Relaxed structures from a DFT study of these cases:
- Cl in place of one Mo atom in the top plane of the Mo(111) surface
- Cl in place of one Mo atom 0.7 Å below the Mo(111) surface
- Cl in place of one Mo atom 2.5 Å below the Mo(111) surface
- Cl in place of one Mo atom 5.2 Å below the Mo(111) surface

They can include metastable forms, forms that only their symmetry keeps from distorting, and reference structures, such as a clean host or a free molecule. Many lattices were held, and may come from another functional. Learned potentials proposed many of the starting structures, and made any amorphous part.

A slab (1 Cl and 35 Mo atoms), relaxed in rev-vdW-DF2 with the first 9 atoms held:
36
Lattice="7.7127 0 0 -3.8564 6.6794 0 0 0 23.5" pbc="T T F"
Mo 2.571 0 5.5
Mo -1.286 2.227 5.5
Mo 2.571 4.453 5.5
Mo 5.142 0 6.409
Mo 1.286 2.227 6.409
Mo -2.571 4.453 6.409
Mo 0 0 7.318
Mo 3.856 2.227 7.318
Mo 0 4.453 7.318
Mo 2.574 0.006 8.079
Mo 6.424 2.226 8.08
Mo 2.572 4.45 8.08
Mo 5.139 0.003 9.056
Mo 1.289 2.226 9.057
Mo 5.14 4.45 9.055
Mo 3.857 2.228 9.988
Mo -0.003 4.454 9.957
Mo -3.854 6.678 9.957
Mo -1.277 2.22 10.888
Mo 2.561 4.457 10.888
Mo -1.289 6.674 10.889
Mo 5.134 0 11.812
Mo 1.288 2.221 11.812
Mo -2.57 4.456 11.808
Mo 7.705 0 12.714
Mo 0.002 4.447 12.714
Mo 3.857 2.229 12.763
Mo 6.412 2.218 13.602
Mo 2.569 4.436 13.602
Mo -1.297 6.661 13.616
Mo 5.133 4.439 14.386
Mo 5.177 0.016 14.455
Mo 1.279 2.266 14.455
Mo -0.01 4.378 15.153
Mo 3.795 6.635 15.153
Cl 3.132 0.974 15.923

A slab (1 Cl and 35 Mo atoms), relaxed in rev-vdW-DF2 with the first 9 atoms held:
36
Lattice="7.7127 0 0 -3.8564 6.6794 0 0 0 23.5" pbc="T T F"
Mo 2.571 0 5.5
Mo -1.286 2.227 5.5
Mo 2.571 4.453 5.5
Mo 5.142 0 6.409
Mo 1.286 2.227 6.409
Mo -2.571 4.453 6.409
Mo 0 0 7.318
Mo 3.856 2.227 7.318
Mo 0 4.453 7.318
Mo 2.571 0.001 8.078
Mo 6.424 2.226 8.077
Mo 2.572 4.45 8.077
Mo 5.138 0.001 9.061
Mo 1.288 2.224 9.061
Mo -2.571 4.453 9.064
Mo 7.707 0.004 9.958
Mo 3.852 2.219 9.993
Mo 0.006 4.45 9.958
Mo 6.426 2.222 10.893
Mo 2.567 4.45 10.893
Mo -1.286 6.678 10.896
Mo 1.279 2.231 11.816
Mo 5.135 4.442 11.76
Mo 1.293 6.676 11.816
Mo -0.015 4.453 12.721
Mo -3.849 6.666 12.721
Mo 3.862 2.236 12.845
Mo 2.577 0.011 13.555
Mo 6.414 2.225 13.603
Mo 2.577 4.441 13.602
Mo 1.24 2.235 14.4
Mo 5.141 4.452 14.404
Mo 1.316 6.644 14.4
Mo -0.027 4.491 15.181
Mo -3.81 6.676 15.181
Cl -2.164 5.159 16.751

A slab (1 Cl and 35 Mo atoms), relaxed in rev-vdW-DF2 with the first 9 atoms held:
36
Lattice="7.7127 0 0 -3.8564 6.6794 0 0 0 23.5" pbc="T T F"
Mo 2.571 0 5.5
Mo -1.286 2.227 5.5
Mo 2.571 4.453 5.5
Mo 5.142 0 6.409
Mo 1.286 2.227 6.409
Mo -2.571 4.453 6.409
Mo 0 0 7.318
Mo 3.856 2.227 7.318
Mo 0 4.453 7.318
Mo 2.576 0 8.077
Mo 6.425 2.222 8.077
Mo 2.569 4.457 8.077
Mo 5.142 0 9.086
Mo 1.286 2.227 9.057
Mo -2.571 4.453 9.057
Mo 0.022 0 9.952
Mo 3.846 2.245 9.952
Mo -0.01 4.435 9.952
Mo 2.579 0 10.883
Mo 6.423 2.219 10.883
Mo 2.567 4.46 10.883
Mo 5.142 0 11.789
Mo 1.286 2.226 11.818
Mo -2.571 4.453 11.817
Mo 7.678 0 12.68
Mo 3.874 2.197 12.68
Mo 0.017 4.483 12.68
Mo 2.526 0 13.669
Mo -1.263 2.265 13.669
Mo 2.593 4.414 13.668
Mo 1.285 2.227 14.462
Mo -2.571 4.453 14.462
Mo 7.501 0 15.06
Mo 3.962 2.044 15.06
Mo 0.106 4.636 15.06
Cl 5.142 0.001 16.217

A slab (1 Cl and 35 Mo atoms), relaxed in rev-vdW-DF2 with the first 9 atoms held:
36
Lattice="7.7127 0 0 -3.8564 6.6794 0 0 0 23.5" pbc="T T F"
Mo 2.571 0 5.5
Mo -1.286 2.227 5.5
Mo 2.571 4.453 5.5
Mo 5.142 0 6.409
Mo 1.286 2.227 6.409
Mo -2.571 4.453 6.409
Mo 0 0 7.318
Mo 3.856 2.227 7.318
Mo 0 4.453 7.318
Mo 2.564 0.004 8.07
Mo 6.42 2.223 8.07
Mo 2.576 4.453 8.067
Mo 1.286 2.232 9.064
Mo -2.562 4.453 9.054
Mo 1.286 6.674 9.064
Mo -0.013 4.453 9.927
Mo -0.003 0.021 9.959
Mo 3.853 2.206 9.959
Mo 2.65 4.453 10.823
Mo 2.542 0.011 10.882
Mo 6.398 2.215 10.882
Mo 1.254 2.264 11.818
Mo 5.135 4.453 11.781
Mo 1.254 6.641 11.818
Mo 3.852 2.227 12.709
Cl 0.443 4.453 12.713
Mo 3.852 6.678 12.709
Mo 2.561 0.036 13.688
Mo 6.418 2.191 13.688
Mo 2.615 4.453 13.706
Mo -2.524 4.453 14.401
Mo 5.15 0.101 14.48
Mo 1.294 2.126 14.48
Mo 0.022 4.453 15.007
Mo 3.847 2.3 15.182
Mo 3.847 6.605 15.182

A slab (1 Cl and 35 Mo atoms), relaxed in rev-vdW-DF2 with the first 9 atoms held:
36
Lattice="7.7127 0 0 -3.8564 6.6794 0 0 0 23.5" pbc="T T F"
Mo 2.571 0 5.5
Mo -1.286 2.227 5.5
Mo 2.571 4.453 5.5
Mo 5.142 0 6.409
Mo 1.286 2.227 6.409
Mo -2.571 4.453 6.409
Mo 0 0 7.318
Mo 3.856 2.227 7.318
Mo 0 4.453 7.318
Mo -1.322 6.615 8.019
Mo -1.244 2.245 8.075
Mo 2.566 4.498 8.075
Mo 5.124 0.042 9.047
Mo 1.331 2.232 9.047
Mo 5.133 4.438 9.04
Cl 3.679 1.918 9.745
Mo 0.002 0.003 9.967
Mo 0.002 4.456 9.967
Mo 2.58 0.016 10.885
Mo -1.256 2.213 10.872
Mo 2.545 4.471 10.872
Mo -2.567 4.459 11.799
Mo 1.222 2.257 11.857
Mo 1.344 6.639 11.857
Mo 3.856 2.225 12.671
Mo -0.015 4.464 12.724
Mo -3.838 6.672 12.724
Mo 2.578 0.012 13.673
Mo 6.413 2.223 13.691
Mo 2.575 4.439 13.691
Mo 1.271 2.236 14.447
Mo -2.567 4.459 14.424
Mo 1.301 6.671 14.447
Mo 3.859 2.23 15.116
Mo -0.01 4.465 15.179
Mo -3.84 6.677 15.179
